Relaxed crystal structures

CdSeO4 (Pmn21), relaxed in r2SCAN:
{"group": "Pmn2_1", "cell": {"a": 6.603, "b": 4.947, "c": 4.969}, "sites": [["Cd", "2a", 0, 0.1028, 0], ["Se", "2a", 0, 0.6531, 0.4605], ["O", "2a", 0, 0.3308, 0.3904], ["O", "2a", 0, 0.6897, 0.7883], ["O", "4b", 0.1958, 0.8083, 0.3179]]}

CdSiO3 (R-3), relaxed in r2SCAN:
{"group": "R-3", "cell": {"a": 4.875, "c": 15.07}, "sites": [["Cd", "6c", 0, 0, 0.3658], ["Si", "6c", 0, 0, 0.1622], ["O", "18f", 0.3272, 0.0572, 0.233]]}
